Relaxed structures from a DFT study of Sn at the (10-12)[1-210] symmetric tilt grain boundary in hcp Ru

They can include metastable forms and reference structures, such as a clean host or a free molecule. Learned potentials proposed many of the starting structures, and made any amorphous part.

A periodic cell (127 Ru and 1 Sn atoms), relaxed in r2SCAN with the first 24 atoms held:
128
Lattice="5.4082 6.3328 0 -5.4082 6.3328 0 0 0 25.3881" pbc="T T T"
Ru 0 1.257 0
Ru -2.704 3.847 0
Ru 0 3.847 0
Ru 2.704 3.847 0
Ru -2.704 7.59 0
Ru 0 7.59 0
Ru 2.704 7.59 0
Ru 0 10.18 0
Ru -4.056 5.699 1.309
Ru -1.352 5.699 1.309
Ru 1.352 5.699 1.309
Ru 4.056 5.699 1.309
Ru -1.352 2.967 1.952
Ru 1.352 2.968 1.952
Ru -1.352 9.3 1.952
Ru 1.352 9.3 1.952
Ru -1.352 2.967 23.436
Ru 1.352 2.968 23.436
Ru -1.352 9.3 23.436
Ru 1.352 9.3 23.436
Ru -4.056 5.699 24.079
Ru -1.352 5.699 24.079
Ru 1.352 5.699 24.079
Ru 4.056 5.699 24.079
Ru 0 0.971 2.913
Ru -2.704 7.302 2.917
Ru 0 7.304 2.913
Ru 2.704 7.305 2.91
Ru -2.704 4.725 3.438
Ru 0 4.724 3.438
Ru 2.705 4.724 3.436
Ru 0.001 11.057 3.438
Ru -1.353 2.736 4.52
Ru 1.351 2.732 4.526
Ru -1.351 9.065 4.526
Ru 1.352 9.069 4.52
Ru -4.056 6.478 5.013
Ru -1.353 6.478 5.013
Ru 1.351 6.476 5.009
Ru 4.057 6.476 5.009
Ru -2.703 4.456 6.07
Ru -0.002 4.463 6.061
Ru 2.704 4.462 6.058
Ru 0.003 10.795 6.061
Ru -0.001 1.858 6.611
Ru -2.703 8.193 6.608
Ru 0.001 8.191 6.611
Ru 2.704 8.195 6.606
Ru 1.349 6.189 7.636
Ru 4.06 6.189 7.636
Ru -4.055 6.181 7.658
Ru -1.353 6.181 7.657
Ru 1.355 3.595 8.137
Ru -1.353 9.927 8.137
Ru -1.352 3.594 8.151
Ru 1.354 9.926 8.15
Ru 0.015 1.602 9.231
Ru -2.704 7.93 9.237
Ru -0.014 7.934 9.23
Ru 2.705 7.917 9.228
Ru 2.705 5.353 9.706
Ru -2.703 5.347 9.769
Ru 0.007 5.352 9.755
Ru -0.007 11.684 9.756
Ru 1.335 3.33 10.709
Ru -1.347 3.368 10.74
Ru -1.334 9.662 10.709
Ru 1.347 9.701 10.739
Ru 1.325 7.048 11.291
Ru 4.086 7.048 11.291
Ru -4.068 6.942 11.379
Ru -1.338 6.943 11.378
Ru 0.006 2.468 12.694
Ru -0.027 5.033 12.69
Ru -2.701 5.065 12.691
Sn 2.706 5.087 12.695
Ru -2.703 8.774 12.694
Ru -0.001 8.8 12.694
Ru 2.705 8.813 12.694
Ru 0.03 11.366 12.689
Ru -4.069 6.94 14.008
Ru -1.338 6.941 14.008
Ru 1.325 7.046 14.095
Ru 4.087 7.047 14.096
Ru -1.346 3.369 14.648
Ru 1.349 9.702 14.649
Ru 1.336 3.331 14.679
Ru -1.332 9.662 14.68
Ru -2.702 5.347 15.621
Ru 0.008 5.351 15.634
Ru -0.006 11.685 15.634
Ru 2.705 5.353 15.683
Ru -2.703 7.931 16.148
Ru 0.016 1.601 16.156
Ru -0.013 7.935 16.156
Ru 2.705 7.918 16.158
Ru -1.353 3.593 17.237
Ru 1.353 9.926 17.238
Ru 1.354 3.594 17.25
Ru -1.353 9.927 17.251
Ru -4.054 6.183 17.731
Ru -1.353 6.182 17.731
Ru 1.35 6.19 17.752
Ru 4.06 6.19 17.752
Ru 0 1.858 18.778
Ru -2.703 8.193 18.78
Ru 0.002 8.191 18.778
Ru 2.705 8.195 18.782
Ru -2.704 4.456 19.317
Ru -0.002 4.463 19.325
Ru 2.704 4.463 19.329
Ru 0.003 10.796 19.326
Ru -4.055 6.478 20.375
Ru -1.352 6.477 20.375
Ru 1.352 6.475 20.379
Ru 4.057 6.475 20.379
Ru -1.352 2.737 20.868
Ru 1.352 2.733 20.861
Ru -1.351 9.065 20.862
Ru 1.353 9.069 20.868
Ru -2.703 4.725 21.95
Ru 0.001 4.724 21.951
Ru 2.705 4.724 21.952
Ru 0.001 11.057 21.951
Ru 0 0.972 22.474
Ru -2.704 7.302 22.47
Ru 0 7.304 22.474
Ru 2.704 7.306 22.477

A periodic cell (127 Ru and 1 Sn atoms), relaxed in r2SCAN with the first 24 atoms held:
128
Lattice="5.4082 6.3328 0 -5.4082 6.3328 0 0 0 25.3881" pbc="T T T"
Ru 0 1.257 0
Ru -2.704 3.847 0
Ru 0 3.847 0
Ru 2.704 3.847 0
Ru -2.704 7.59 0
Ru 0 7.59 0
Ru 2.704 7.59 0
Ru 0 10.18 0
Ru -4.056 5.699 1.309
Ru -1.352 5.699 1.309
Ru 1.352 5.699 1.309
Ru 4.056 5.699 1.309
Ru -1.352 2.967 1.952
Ru 1.352 2.968 1.952
Ru -1.352 9.3 1.952
Ru 1.352 9.3 1.952
Ru -1.352 2.967 23.436
Ru 1.352 2.968 23.436
Ru -1.352 9.3 23.436
Ru 1.352 9.3 23.436
Ru -4.056 5.699 24.079
Ru -1.352 5.699 24.079
Ru 1.352 5.699 24.079
Ru 4.056 5.699 24.079
Ru 0.002 0.973 2.911
Ru -2.704 7.307 2.911
Ru -0.001 7.306 2.911
Ru 2.705 7.301 2.921
Ru -0.003 4.726 3.437
Ru 2.705 4.723 3.444
Ru 0.004 11.058 3.437
Ru -2.703 4.716 3.454
Ru -1.352 2.731 4.525
Ru 1.353 2.736 4.522
Ru -1.353 9.068 4.522
Ru 1.352 9.063 4.526
Ru -4.057 6.478 5.014
Ru -1.35 6.479 5.014
Ru 1.35 6.475 5.002
Ru 4.059 6.475 5.002
Ru -2.703 4.464 6.071
Ru -0.001 4.462 6.064
Ru 2.705 4.467 6.068
Ru 0.003 10.795 6.064
Ru 0.013 1.883 6.615
Ru -2.703 8.199 6.617
Ru -0.011 8.215 6.615
Ru 2.706 8.183 6.619
Ru 1.327 6.212 7.604
Ru 4.085 6.211 7.604
Ru -4.052 6.187 7.665
Ru -1.353 6.186 7.665
Ru 1.331 3.554 8.129
Ru -1.327 9.887 8.129
Ru -1.335 3.61 8.158
Ru 1.339 9.943 8.158
Ru 2.706 7.996 9.214
Ru -0.001 1.585 9.258
Ru -2.702 7.938 9.256
Ru 0.004 7.918 9.257
Ru -2.702 5.346 9.781
Ru -0.06 5.351 9.782
Sn 2.706 5.352 9.8
Ru 0.063 11.683 9.783
Ru -1.35 3.34 10.757
Ru 1.324 3.309 10.782
Ru -1.322 9.642 10.782
Ru 1.353 9.672 10.756
Ru -4.062 6.953 11.406
Ru -1.341 6.954 11.405
Ru 1.307 6.995 11.43
Ru 4.106 6.995 11.43
Ru -0.008 2.473 12.726
Ru -2.701 5.074 12.7
Ru 0.002 5.06 12.725
Ru -2.702 8.798 12.718
Ru 0.015 8.806 12.726
Ru 2.707 8.808 12.71
Ru 0.004 11.394 12.726
Ru 2.707 5.04 12.85
Ru -4.054 6.95 14.027
Ru -1.35 6.95 14.028
Ru 1.347 6.96 14.043
Ru 4.065 6.961 14.043
Ru 1.359 3.348 14.672
Ru -1.354 3.352 14.672
Ru -1.355 9.68 14.672
Ru 1.358 9.685 14.672
Ru 0.001 5.346 15.636
Ru 2.706 5.344 15.625
Ru -2.702 5.35 15.634
Ru 0.003 11.678 15.635
Ru -0.002 1.593 16.161
Ru -2.703 7.927 16.157
Ru 0.005 7.926 16.16
Ru 2.705 7.931 16.161
Ru -1.35 3.589 17.245
Ru 1.352 3.587 17.242
Ru -1.35 9.919 17.243
Ru 1.352 9.921 17.245
Ru -4.055 6.18 17.734
Ru -1.351 6.18 17.734
Ru 1.353 6.178 17.736
Ru 4.058 6.178 17.736
Ru 0.002 1.86 18.787
Ru -2.703 8.192 18.784
Ru 0.001 8.193 18.787
Ru 2.705 8.191 18.785
Ru -2.704 4.459 19.325
Ru 0.001 4.46 19.324
Ru 2.705 4.461 19.324
Ru 0 10.792 19.324
Ru -4.056 6.472 20.373
Ru -1.351 6.472 20.373
Ru 1.353 6.472 20.374
Ru 4.057 6.472 20.374
Ru -1.352 2.731 20.865
Ru 1.353 2.731 20.865
Ru -1.352 9.064 20.865
Ru 1.353 9.064 20.865
Ru -2.703 4.723 21.951
Ru 0.001 4.723 21.952
Ru 2.705 4.723 21.951
Ru 0 11.056 21.952
Ru 0.001 0.972 22.473
Ru -2.704 7.304 22.473
Ru 0 7.304 22.474
Ru 2.704 7.304 22.474

A periodic cell (127 Ru and 1 Sn atoms), relaxed in r2SCAN with the first 24 atoms held:
128
Lattice="5.4082 6.3328 0 -5.4082 6.3328 0 0 0 25.3881" pbc="T T T"
Ru 0 1.257 0
Ru -2.704 3.847 0
Ru 0 3.847 0
Ru 2.704 3.847 0
Ru -2.704 7.59 0
Ru 0 7.59 0
Ru 2.704 7.59 0
Ru 0 10.18 0
Ru -4.056 5.699 1.309
Ru -1.352 5.699 1.309
Ru 1.352 5.699 1.309
Ru 4.056 5.699 1.309
Ru -1.352 2.967 1.952
Ru 1.352 2.968 1.952
Ru -1.352 9.3 1.952
Ru 1.352 9.3 1.952
Ru -1.352 2.967 23.436
Ru 1.352 2.968 23.436
Ru -1.352 9.3 23.436
Ru 1.352 9.3 23.436
Ru -4.056 5.699 24.079
Ru -1.352 5.699 24.079
Ru 1.352 5.699 24.079
Ru 4.056 5.699 24.079
Ru 0 0.977 2.911
Ru -2.705 7.308 2.912
Ru 0.001 7.307 2.912
Ru 2.704 7.309 2.911
Ru -2.703 4.729 3.437
Ru 0 4.73 3.437
Ru 2.705 4.73 3.436
Ru 0 11.062 3.436
Ru -1.352 2.738 4.525
Ru 1.351 2.74 4.523
Ru -1.352 9.07 4.525
Ru 1.353 9.073 4.523
Ru -4.058 6.485 5.011
Ru -1.351 6.481 5.013
Ru 1.354 6.485 5.011
Ru 4.056 6.477 5.022
Ru -2.701 4.472 6.062
Ru -0.002 4.471 6.062
Ru 2.705 4.467 6.062
Ru 0.001 10.799 6.063
Ru 0.001 1.868 6.608
Ru -2.702 8.202 6.599
Ru 0 8.203 6.599
Ru 2.706 8.201 6.608
Ru -4.059 6.197 7.643
Ru -1.351 6.193 7.647
Ru 1.357 6.197 7.643
Ru 4.058 6.193 7.662
Ru -1.35 3.602 8.162
Ru 1.347 3.616 8.157
Ru -1.35 9.935 8.158
Ru 1.361 9.949 8.157
Ru 0 1.612 9.247
Ru 2.707 7.945 9.247
Ru -2.718 7.975 9.2
Ru 0.017 7.975 9.201
Ru -2.736 5.317 9.706
Ru 0.034 5.318 9.706
Ru 2.687 5.364 9.751
Ru 0.021 11.698 9.75
Ru 1.347 3.35 10.744
Ru -1.35 9.748 10.736
Ru 1.358 9.681 10.744
Ru -1.35 3.364 10.759
Ru -4.112 6.943 11.393
Sn -1.351 6.877 11.384
Ru 1.413 6.943 11.393
Ru 4.058 6.939 11.4
Ru 0.02 2.443 12.705
Ru 2.716 5.075 12.718
Ru -2.735 8.813 12.706
Ru 0.036 8.812 12.707
Ru 2.689 8.776 12.704
Ru -0.005 11.407 12.72
Ru -2.745 4.974 12.836
Ru 0.047 4.974 12.834
Ru -4.051 6.954 14.027
Ru 1.352 6.954 14.027
Ru 4.058 6.954 14.028
Ru -1.35 7.017 14.119
Ru -1.35 3.346 14.647
Ru 1.346 3.353 14.663
Ru -1.35 9.655 14.655
Ru 1.362 9.686 14.663
Ru -2.701 5.339 15.631
Ru 0 5.338 15.631
Ru 2.71 5.336 15.627
Ru -0.001 11.669 15.627
Ru 0.007 1.584 16.157
Ru -2.707 7.926 16.177
Ru 0.006 7.926 16.177
Ru 2.7 7.917 16.157
Ru -1.351 3.581 17.229
Ru 1.353 3.58 17.234
Ru -1.351 9.923 17.243
Ru 1.353 9.913 17.234
Ru -4.059 6.177 17.735
Ru -1.351 6.175 17.739
Ru 1.357 6.178 17.735
Ru 4.057 6.171 17.724
Ru 0 1.858 18.783
Ru -2.705 8.189 18.789
Ru 0.003 8.19 18.789
Ru 2.707 8.19 18.783
Ru -2.702 4.457 19.319
Ru -0.001 4.458 19.319
Ru 2.705 4.457 19.324
Ru 0.001 10.79 19.324
Ru -4.055 6.468 20.371
Ru -1.351 6.469 20.374
Ru 1.353 6.469 20.371
Ru 4.057 6.473 20.374
Ru -1.351 2.727 20.861
Ru 1.353 2.73 20.863
Ru -1.351 9.063 20.867
Ru 1.352 9.062 20.863
Ru -2.704 4.722 21.95
Ru 0.001 4.722 21.95
Ru 0.001 11.054 21.95
Ru 2.705 4.721 21.95
Ru 0 0.971 22.473
Ru -2.704 7.304 22.472
Ru 0 7.304 22.472
Ru 2.705 7.304 22.474

A periodic cell (127 Ru and 1 Sn atoms), relaxed in r2SCAN with the first 24 atoms held:
128
Lattice="5.4082 6.3328 0 -5.4082 6.3328 0 0 0 25.3881" pbc="T T T"
Ru 0 1.257 0
Ru -2.704 3.847 0
Ru 0 3.847 0
Ru 2.704 3.847 0
Ru -2.704 7.59 0
Ru 0 7.59 0
Ru 2.704 7.59 0
Ru 0 10.18 0
Ru -4.056 5.699 1.309
Ru -1.352 5.699 1.309
Ru 1.352 5.699 1.309
Ru 4.056 5.699 1.309
Ru -1.352 2.967 1.952
Ru 1.352 2.968 1.952
Ru -1.352 9.3 1.952
Ru 1.352 9.3 1.952
Ru -1.352 2.967 23.436
Ru 1.352 2.968 23.436
Ru -1.352 9.3 23.436
Ru 1.352 9.3 23.436
Ru -4.056 5.699 24.079
Ru -1.352 5.699 24.079
Ru 1.352 5.699 24.079
Ru 4.056 5.699 24.079
Ru -0.002 0.977 2.909
Ru -2.704 7.303 2.916
Ru 0.002 7.309 2.909
Ru 2.705 7.3 2.927
Ru -2.704 4.726 3.441
Ru 0.001 4.724 3.449
Ru 2.705 4.729 3.443
Ru 0 11.056 3.448
Ru -1.351 2.737 4.525
Ru 1.348 2.747 4.518
Ru -1.348 9.08 4.518
Ru 1.351 9.07 4.525
Ru -4.057 6.492 5.009
Ru -1.35 6.492 5.009
Ru 1.353 6.486 5.019
Ru 4.056 6.486 5.019
Ru -2.703 4.478 6.075
Ru -0.019 4.482 6.066
Ru 2.705 4.46 6.075
Ru 0.02 10.815 6.066
Ru 0.005 1.879 6.618
Ru -2.703 8.226 6.565
Ru -0.004 8.212 6.618
Ru 2.706 8.209 6.619
Ru -4.085 6.16 7.64
Ru -1.321 6.16 7.64
Ru 1.349 6.216 7.663
Ru 4.061 6.215 7.664
Ru 1.33 3.658 8.131
Ru -1.327 9.991 8.132
Ru -1.354 3.598 8.167
Ru 1.357 9.93 8.166
Ru -0.048 1.601 9.251
Sn -2.702 7.922 9.3
Ru 0.051 7.934 9.252
Ru 2.706 7.942 9.269
Ru -2.704 5.282 9.838
Ru -0.007 5.373 9.762
Ru 2.705 5.374 9.758
Ru 0.012 11.706 9.762
Ru -1.328 3.343 10.76
Ru 1.336 3.433 10.795
Ru 1.33 9.675 10.76
Ru -1.334 9.768 10.797
Ru 1.349 6.933 11.406
Ru 4.064 6.932 11.406
Ru -4.099 6.899 11.474
Ru -1.304 6.899 11.474
Ru 0.002 2.452 12.713
Ru 0.013 5.029 12.735
Ru -2.701 5.054 12.698
Ru -2.701 8.778 12.694
Ru 0.004 8.785 12.714
Ru 2.706 8.789 12.702
Ru -0.007 11.362 12.737
Ru 2.707 5.023 12.757
Ru 1.355 6.947 14.034
Ru 4.057 6.946 14.033
Ru -4.053 6.938 14.056
Ru -1.351 6.938 14.055
Ru -1.351 3.326 14.663
Ru 1.361 3.323 14.662
Ru -1.358 9.655 14.662
Ru 1.355 9.659 14.664
Ru -2.702 5.323 15.64
Ru 0.004 5.321 15.63
Ru 2.706 5.325 15.625
Ru 0 11.654 15.629
Ru -0.002 1.576 16.155
Ru -2.703 7.904 16.158
Ru 0.005 7.909 16.155
Ru 2.706 7.912 16.157
Ru -1.351 3.573 17.243
Ru 1.353 3.574 17.24
Ru -1.351 9.906 17.241
Ru 1.353 9.906 17.243
Ru -4.056 6.165 17.734
Ru -1.35 6.165 17.735
Ru 1.354 6.166 17.734
Ru 4.057 6.165 17.734
Ru 0.002 1.846 18.782
Ru -2.703 8.178 18.782
Ru 0.001 8.178 18.783
Ru 2.705 8.179 18.783
Ru -2.703 4.448 19.323
Ru 0.002 4.447 19.322
Ru 2.705 4.448 19.321
Ru 0 10.78 19.322
Ru -4.055 6.463 20.373
Ru -1.351 6.463 20.373
Ru 1.353 6.462 20.372
Ru 4.057 6.462 20.372
Ru -1.351 2.723 20.863
Ru 1.353 2.724 20.864
Ru -1.351 9.056 20.864
Ru 1.353 9.056 20.864
Ru -2.703 4.717 21.95
Ru 0.001 4.718 21.95
Ru 2.705 4.717 21.95
Ru 0.001 11.05 21.951
Ru 0.001 0.968 22.471
Ru -2.704 7.301 22.474
Ru 0 7.301 22.471
Ru 2.704 7.301 22.473

A periodic cell (127 Ru and 1 Sn atoms), relaxed in r2SCAN with the first 24 atoms held:
128
Lattice="5.4082 6.3328 0 -5.4082 6.3328 0 0 0 25.3881" pbc="T T T"
Ru 0 1.257 0
Ru -2.704 3.847 0
Ru 0 3.847 0
Ru 2.704 3.847 0
Ru -2.704 7.59 0
Ru 0 7.59 0
Ru 2.704 7.59 0
Ru 0 10.18 0
Ru -4.056 5.699 1.309
Ru -1.352 5.699 1.309
Ru 1.352 5.699 1.309
Ru 4.056 5.699 1.309
Ru -1.352 2.967 1.952
Ru 1.352 2.968 1.952
Ru -1.352 9.3 1.952
Ru 1.352 9.3 1.952
Ru -1.352 2.967 23.436
Ru 1.352 2.968 23.436
Ru -1.352 9.3 23.436
Ru 1.352 9.3 23.436
Ru -4.056 5.699 24.079
Ru -1.352 5.699 24.079
Ru 1.352 5.699 24.079
Ru 4.056 5.699 24.079
Ru 0 0.976 2.91
Ru -2.703 7.308 2.918
Ru -0.001 7.308 2.918
Ru 2.704 7.309 2.909
Ru -2.702 4.731 3.436
Ru -0.001 4.731 3.436
Ru 2.703 4.729 3.435
Ru 0.002 11.062 3.435
Ru -1.352 2.732 4.532
Ru 1.348 2.738 4.523
Ru -1.352 9.066 4.522
Ru 1.355 9.071 4.523
Ru -4.056 6.477 5.017
Ru -1.352 6.476 5.019
Ru 1.353 6.477 5.017
Ru 4.057 6.482 5.015
Ru 2.693 4.475 6.045
Ru 0.012 10.808 6.045
Ru -2.707 4.464 6.065
Ru 0.004 4.464 6.065
Ru 0.001 1.869 6.612
Ru -2.702 8.207 6.605
Ru -0.001 8.206 6.605
Ru 2.705 8.201 6.611
Ru 1.332 6.201 7.65
Ru -4.035 6.201 7.65
Ru -1.351 6.191 7.669
Ru 4.057 6.184 7.656
Ru -1.35 9.954 8.081
Ru -1.35 3.599 8.159
Ru 1.361 3.601 8.154
Ru 1.347 9.934 8.154
Ru 0.006 1.626 9.249
Ru -2.737 7.898 9.219
Ru 0.036 7.899 9.219
Ru 2.702 7.959 9.248
Ru 2.668 5.416 9.71
Ru 0.038 11.749 9.71
Ru -2.704 5.346 9.771
Ru 0.003 5.346 9.77
Ru 1.31 3.352 10.743
Ru 1.396 9.684 10.744
Ru -1.351 3.348 10.755
Sn -1.351 9.754 10.757
Ru -4.06 6.929 11.406
Ru -1.35 6.87 11.421
Ru 1.362 6.93 11.406
Ru 4.059 6.922 11.408
Ru 0.011 2.457 12.708
Ru -2.703 5.038 12.731
Ru 0.006 5.037 12.732
Ru -2.737 8.776 12.737
Ru 0.038 8.775 12.737
Ru 2.698 8.791 12.708
Ru 2.688 5.09 12.824
Ru 0.022 11.422 12.826
Ru -4.052 6.965 14.029
Ru -1.35 6.961 14.017
Ru 1.353 6.965 14.029
Ru 4.058 6.972 14.038
Ru -1.35 3.344 14.657
Ru 1.345 3.343 14.678
Ru -1.35 9.661 14.664
Ru 1.363 9.675 14.678
Ru -2.7 5.337 15.634
Ru -0.001 5.338 15.635
Ru 2.709 5.335 15.635
Ru -0.002 11.668 15.634
Ru 0 1.589 16.167
Ru -2.702 7.921 16.162
Ru 0.001 7.921 16.161
Ru 2.707 7.922 16.167
Ru -1.351 3.586 17.238
Ru 1.353 3.587 17.245
Ru -1.351 9.916 17.237
Ru 1.353 9.92 17.245
Ru -4.055 6.178 17.735
Ru -1.351 6.177 17.732
Ru 1.353 6.177 17.736
Ru 4.057 6.177 17.736
Ru 0.001 1.856 18.787
Ru -2.701 8.19 18.786
Ru 0.001 8.19 18.786
Ru 2.706 8.189 18.788
Ru -2.703 4.457 19.325
Ru 0.001 4.457 19.325
Ru 2.706 4.457 19.325
Ru 0 10.79 19.324
Ru -4.055 6.469 20.373
Ru -1.351 6.47 20.372
Ru 1.353 6.469 20.373
Ru 4.057 6.469 20.374
Ru -1.351 2.729 20.865
Ru 1.353 2.729 20.864
Ru -1.351 9.063 20.866
Ru 1.353 9.063 20.865
Ru -2.703 4.721 21.951
Ru 0.001 4.721 21.951
Ru 2.705 4.723 21.951
Ru 0.001 11.055 21.951
Ru 0.001 0.971 22.474
Ru -2.703 7.304 22.474
Ru 0 7.304 22.474
Ru 2.704 7.304 22.474

A periodic cell (127 Ru and 1 Sn atoms), relaxed in r2SCAN with the first 24 atoms held:
128
Lattice="5.4082 6.3328 0 -5.4082 6.3328 0 0 0 25.3881" pbc="T T T"
Ru 0 1.257 0
Ru -2.704 3.847 0
Ru 0 3.847 0
Ru 2.704 3.847 0
Ru -2.704 7.59 0
Ru 0 7.59 0
Ru 2.704 7.59 0
Ru 0 10.18 0
Ru -4.056 5.699 1.309
Ru -1.352 5.699 1.309
Ru 1.352 5.699 1.309
Ru 4.056 5.699 1.309
Ru -1.352 2.967 1.952
Ru 1.352 2.968 1.952
Ru -1.352 9.3 1.952
Ru 1.352 9.3 1.952
Ru -1.352 2.967 23.436
Ru 1.352 2.968 23.436
Ru -1.352 9.3 23.436
Ru 1.352 9.3 23.436
Ru -4.056 5.699 24.079
Ru -1.352 5.699 24.079
Ru 1.352 5.699 24.079
Ru 4.056 5.699 24.079
Ru 0 0.972 2.915
Ru -2.704 7.304 2.915
Ru 0 7.304 2.915
Ru 2.705 7.305 2.914
Ru -2.704 4.723 3.441
Ru 0.001 4.725 3.44
Ru 2.705 4.725 3.441
Ru 0 11.057 3.44
Ru -1.352 2.734 4.524
Ru 1.352 2.732 4.526
Ru -1.353 9.065 4.526
Ru 1.351 9.067 4.524
Ru -4.055 6.476 5.017
Ru -1.352 6.476 5.017
Ru 1.354 6.478 5.014
Ru 4.055 6.478 5.014
Ru -2.703 4.464 6.065
Ru 0 4.463 6.064
Ru 2.705 4.456 6.072
Ru 0.002 10.797 6.065
Ru -0.002 1.862 6.608
Ru -2.703 8.192 6.617
Ru 0.003 8.195 6.608
Ru 2.705 8.192 6.614
Ru -4.056 6.184 7.653
Ru -1.35 6.184 7.653
Ru 1.354 6.182 7.659
Ru 4.056 6.181 7.659
Ru -1.35 3.591 8.148
Ru 1.353 3.595 8.138
Ru -1.35 9.928 8.138
Ru 1.353 9.924 8.148
Ru 0.006 1.597 9.237
Ru -0.003 7.93 9.237
Ru 2.706 7.934 9.236
Ru -2.703 7.947 9.258
Ru 2.706 5.346 9.769
Ru -2.702 5.361 9.763
Ru -0.003 5.361 9.758
Ru 0.005 11.695 9.758
Ru -1.355 3.366 10.728
Ru 1.317 3.374 10.695
Ru -1.313 9.706 10.695
Ru 1.359 9.699 10.728
Ru -4.088 6.915 11.347
Ru -1.316 6.916 11.347
Ru 1.348 6.97 11.371
Ru 4.065 6.97 11.372
Ru -0.084 2.475 12.695
Ru 0.024 5.045 12.692
Ru -2.701 5.054 12.688
Ru 2.707 5.155 12.691
Sn -2.702 8.769 12.695
Ru 0.089 8.808 12.695
Ru 2.706 8.81 12.694
Ru -0.019 11.378 12.692
Ru -4.088 6.912 14.04
Ru -1.316 6.913 14.04
Ru 1.349 6.967 14.015
Ru 4.064 6.968 14.015
Ru -1.356 3.367 14.661
Ru 1.318 3.376 14.693
Ru -1.313 9.709 14.693
Ru 1.36 9.7 14.66
Ru 2.706 5.347 15.62
Ru -2.702 5.363 15.628
Ru -0.002 5.362 15.632
Ru 0.006 11.695 15.633
Ru 0.006 1.598 16.149
Ru -2.703 7.947 16.128
Ru -0.002 7.931 16.149
Ru 2.706 7.934 16.15
Ru -1.351 3.591 17.24
Ru 1.352 3.595 17.249
Ru -1.35 9.926 17.25
Ru 1.352 9.923 17.24
Ru -4.055 6.186 17.735
Ru -1.35 6.186 17.735
Ru 1.355 6.183 17.729
Ru 4.056 6.183 17.729
Ru -0.001 1.862 18.781
Ru -2.703 8.193 18.772
Ru 0.004 8.195 18.781
Ru 2.706 8.192 18.775
Ru -2.703 4.464 19.321
Ru 0 4.464 19.322
Ru 2.705 4.457 19.315
Ru 0.002 10.797 19.322
Ru -4.055 6.475 20.371
Ru -1.351 6.475 20.371
Ru 1.354 6.477 20.374
Ru 4.056 6.477 20.374
Ru -1.351 2.735 20.864
Ru 1.354 2.733 20.862
Ru -1.352 9.066 20.862
Ru 1.352 9.067 20.864
Ru -2.704 4.723 21.949
Ru 0.001 4.724 21.949
Ru 2.704 4.724 21.949
Ru 0.001 11.057 21.949
Ru 0 0.972 22.471
Ru -2.704 7.304 22.471
Ru 0 7.304 22.471
Ru 2.705 7.304 22.472

A slab (128 Ru and 1 Sn atoms), relaxed in r2SCAN with the first 24 atoms held:
129
Lattice="5.4082 6.3328 0 -5.4082 6.3328 0 0 0 37.48" pbc="T T F"
Ru -1.355 2.979 18.369
Ru 1.349 2.979 18.369
Ru -1.355 9.312 18.369
Ru 1.349 9.312 18.369
Ru -4.059 5.704 19.002
Ru -1.355 5.704 19.002
Ru 1.349 5.704 19.002
Ru 4.053 5.704 19.002
Ru -0.003 1.263 20.306
Ru -2.707 3.853 20.322
Ru -0.003 3.853 20.322
Ru 2.701 3.853 20.322
Ru -2.707 7.596 20.306
Ru -0.003 7.596 20.306
Ru 2.701 7.596 20.306
Ru -0.003 10.186 20.322
Ru -4.059 5.711 21.623
Ru -1.355 5.711 21.623
Ru 1.349 5.712 21.623
Ru 4.053 5.711 21.623
Ru -1.355 2.977 22.276
Ru 1.349 2.977 22.276
Ru -1.355 9.31 22.276
Ru 1.349 9.31 22.276
Sn 1.35 4.144 5.713
Ru -4.06 6.749 6.469
Ru -1.356 6.798 6.485
Ru 1.35 6.801 6.46
Ru 4.055 6.797 6.485
Ru -0.007 2.435 7.41
Ru -2.701 8.766 7.41
Ru 0.008 8.784 7.435
Ru 2.69 8.785 7.435
Ru -2.711 5.096 7.913
Ru -0.041 5.094 7.944
Ru 2.738 5.095 7.944
Ru 0 11.429 7.912
Ru -4.06 7.082 8.934
Ru 1.348 7.083 8.945
Ru -1.357 7.079 8.965
Ru 4.054 7.08 8.965
Ru -1.347 3.336 9.502
Ru 1.349 3.341 9.512
Ru -1.363 9.668 9.502
Ru 1.349 9.667 9.508
Ru -2.709 5.334 10.545
Ru -0.002 11.666 10.545
Ru -0.006 5.334 10.553
Ru 2.704 5.334 10.553
Ru -0.002 1.597 11.065
Ru -2.709 7.93 11.065
Ru 0.002 7.933 11.072
Ru 2.695 7.933 11.073
Ru -1.357 3.617 12.134
Ru 1.348 3.62 12.135
Ru -1.355 9.949 12.134
Ru 1.348 9.951 12.137
Ru -4.06 6.199 12.645
Ru -1.357 6.202 12.646
Ru 4.053 6.201 12.646
Ru 1.349 6.204 12.65
Ru -0.003 1.877 13.697
Ru -2.708 8.21 13.697
Ru -0.005 8.21 13.7
Ru 2.702 8.21 13.701
Ru -2.707 4.471 14.233
Ru -0.003 4.47 14.233
Ru 2.7 4.47 14.233
Ru -0.005 10.804 14.233
Ru -4.06 6.486 15.285
Ru -1.356 6.486 15.285
Ru 1.348 6.483 15.285
Ru 4.052 6.486 15.285
Ru -1.355 2.742 15.786
Ru 1.348 2.741 15.785
Ru -1.356 9.074 15.786
Ru 1.348 9.075 15.786
Ru -2.707 4.731 16.861
Ru -0.003 4.731 16.861
Ru 2.702 4.731 16.861
Ru -0.002 11.063 16.862
Ru -0.003 0.981 17.397
Ru -2.708 7.314 17.397
Ru -0.004 7.315 17.398
Ru 2.701 7.315 17.397
Ru -0.003 0.98 23.232
Ru -2.707 7.313 23.232
Ru -0.003 7.313 23.232
Ru 2.701 7.313 23.232
Ru -2.707 4.73 23.767
Ru -0.002 4.73 23.767
Ru 2.702 4.73 23.767
Ru -0.002 11.063 23.767
Ru -1.355 2.742 24.861
Ru 1.349 2.742 24.861
Ru -1.355 9.075 24.861
Ru 1.349 9.075 24.861
Ru -4.059 6.49 25.331
Ru -1.355 6.49 25.331
Ru 1.349 6.49 25.332
Ru 4.053 6.49 25.331
Ru -2.707 4.472 26.397
Ru -0.003 4.472 26.397
Ru 2.701 4.472 26.397
Ru -0.003 10.805 26.397
Ru -0.003 1.861 26.944
Ru -2.707 8.194 26.944
Ru -0.003 8.194 26.944
Ru 2.701 8.194 26.944
Ru -4.058 6.204 27.97
Ru -1.354 6.204 27.97
Ru 1.35 6.204 27.97
Ru 4.054 6.204 27.97
Ru -1.356 3.608 28.527
Ru 1.349 3.608 28.527
Ru -1.356 9.941 28.527
Ru 1.348 9.941 28.527
Ru -0.003 1.622 29.579
Ru -2.707 7.955 29.579
Ru -0.003 7.955 29.579
Ru 2.701 7.955 29.579
Ru -2.706 5.314 30.033
Ru -0.002 5.314 30.033
Ru 2.702 5.314 30.033
Ru -0.002 11.646 30.033
Ru -1.355 3.325 30.987
Ru 1.349 3.325 30.987
Ru -1.355 9.658 30.987
Ru 1.349 9.658 30.987
